Relaxed crystal structures

La2WO6 (P212121), relaxed in HSE06:
{"group": "P2_12_12_1", "cell": {"a": 7.489, "b": 10.416, "c": 12.775}, "sites": [["La", "4a", 0.0193, 0.2258, 0.4124], ["La", "4a", 0.0673, 0.0842, 0.9152], ["La", "4a", 0.2349, 0.0508, 0.1758], ["La", "4a", 0.2388, 0.552, 0.3655], ["W", "4a", 0.0343, 0.3782, 0.13], ["W", "4a", 0.0508, 0.7283, 0.8193], ["O", "4a", 0.0028, 0.2922, 0.815], ["O", "4a", 0.0211, 0.5581, 0.771], ["O", "4a", 0.0244, 0.204, 0.0821], ["O", "4a", 0.0287, 0.9453, 0.071], ["O", "4a", 0.0513, 0.5453, 0.2055], ["O", "4a", 0.1, 0.9438, 0.4815], ["O", "4a", 0.1501, 0.2489, 0.6098], ["O", "4a", 0.1747, 0.657, 0.9353], ["O", "4a", 0.1751, 0.3039, 0.2489], ["O", "4a", 0.1759, 0.8813, 0.8515], ["O", "4a", 0.1777, 0.8555, 0.2932], ["O", "4a", 0.2517, 0.59, 0.5555]]}

LaCuW2O8 (P-1), relaxed in HSE06:
{"group": "P-1", "cell": {"a": 7.247, "b": 7.489, "c": 7.643, "alpha": 115.2, "beta": 115.31, "gamma": 91.12}, "sites": [["La", "2i", 0.1811, 0.2827, 0.4556], ["Cu", "2i", 0.2249, 0.702, -0.0245], ["W", "2i", 0.2731, 0.2969, 0.031], ["W", "2i", 0.3539, 0.8977, 0.7084], ["O", "2i", 0.0608, 0.3089, 0.0952], ["O", "2i", 0.15, 0.9944, 0.8073], ["O", "2i", 0.1786, 0.648, 0.5585], ["O", "2i", 0.196, 0.3625, 0.8171], ["O", "2i", 0.2917, 0.9855, 0.5179], ["O", "2i", 0.3933, 0.1696, 0.2576], ["O", "2i", 0.4634, 0.524, 0.2583], ["O", "2i", 0.4832, 0.8295, 0.0123]]}

ErAgW2O8 (C2/m), relaxed in HSE06:
{"group": "C2/m", "cell": {"a": 9.863, "b": 10.665, "c": 7.214, "beta": 127.12}, "sites": [["Ag", "4i", 0.1857, 0, 0.5161], ["Er", "4g", 0, 0.1945, 0], ["W", "4h", 0, 0.3334, 0.5], ["W", "4i", 0.2932, 0, 0.0331], ["O", "4i", 0.0607, 0, 0.8709], ["O", "4i", 0.4794, 0, 0.66], ["O", "8j", 0.046, 0.2345, 0.3491], ["O", "8j", 0.1691, 0.3704, 0.0831], ["O", "8j", 0.2263, 0.3743, 0.7529]]}

YCuW2O8 (P2/c), relaxed in HSE06:
{"group": "P2/c", "cell": {"a": 4.982, "b": 5.988, "c": 11.011, "beta": 114.58}, "sites": [["Y", "2e", 0, 0.1784, 0.25], ["Cu", "2f", 0.5, 0.757, 0.25], ["W", "4g", 0.2365, 0.3251, 0.9849], ["O", "4g", 0.1499, 0.412, 0.6093], ["O", "4g", 0.2168, 0.1451, 0.1092], ["O", "4g", 0.2674, 0.1342, 0.8676], ["O", "4g", 0.3451, 0.3912, 0.4056]]}

YCuW2O8 (P2/c), relaxed in r2SCAN0:
{"group": "P2/c", "cell": {"a": 4.967, "b": 5.886, "c": 10.919, "beta": 113.92}, "sites": [["Y", "2e", 0, 0.1878, 0.25], ["Cu", "2f", 0.5, 0.7662, 0.25], ["W", "4g", 0.236, 0.322, 0.984], ["O", "4g", 0.1453, 0.4166, 0.6116], ["O", "4g", 0.2129, 0.1368, 0.1069], ["O", "4g", 0.2695, 0.1312, 0.8657], ["O", "4g", 0.3505, 0.3896, 0.4069]]}

AgInW2O8 (P2/c), relaxed in HSE06:
{"group": "P2/c", "cell": {"a": 10.369, "b": 5.867, "c": 5.037, "beta": 90.73}, "sites": [["Ag", "2e", 0, 0.1898, 0.25], ["In", "2f", 0.5, 0.1844, 0.25], ["W", "4g", 0.263, 0.3239, 0.7556], ["O", "4g", 0.1518, 0.136, 0.6253], ["O", "4g", 0.1764, 0.4061, 0.0624], ["O", "4g", 0.3702, 0.3942, 0.4502], ["O", "4g", 0.3863, 0.1264, 0.8964]]}

LiDyW2O8 (P2/c), relaxed in HSE06:
{"group": "P2/c", "cell": {"a": 4.96, "b": 5.954, "c": 10.921, "beta": 114.38}, "sites": [["Li", "2e", 0, 0.2424, 0.25], ["Dy", "2f", 0.5, 0.6816, 0.25], ["W", "4g", 0.2661, 0.1762, 0.0175], ["O", "4g", 0.1525, 0.1067, 0.5959], ["O", "4g", 0.2288, 0.3644, 0.1349], ["O", "4g", 0.2843, 0.3592, 0.8926], ["O", "4g", 0.3487, 0.0885, 0.3887]]}

KNdW2O8 (C2/m), relaxed in HSE06:
{"group": "C2/m", "cell": {"a": 10.243, "b": 10.804, "c": 7.525, "beta": 126.25}, "sites": [["K", "4i", 0.1894, 0, 0.526], ["Nd", "4g", 0, 0.1962, 0], ["W", "4h", 0, 0.3357, 0.5], ["W", "4i", 0.2997, 0, 0.0578], ["O", "4i", 0.0781, 0, 0.8985], ["O", "4i", 0.4852, 0, 0.6571], ["O", "8j", 0.0446, 0.2369, 0.3557], ["O", "8j", 0.1683, 0.3738, 0.0621], ["O", "8j", 0.2179, 0.374, 0.7357]]}
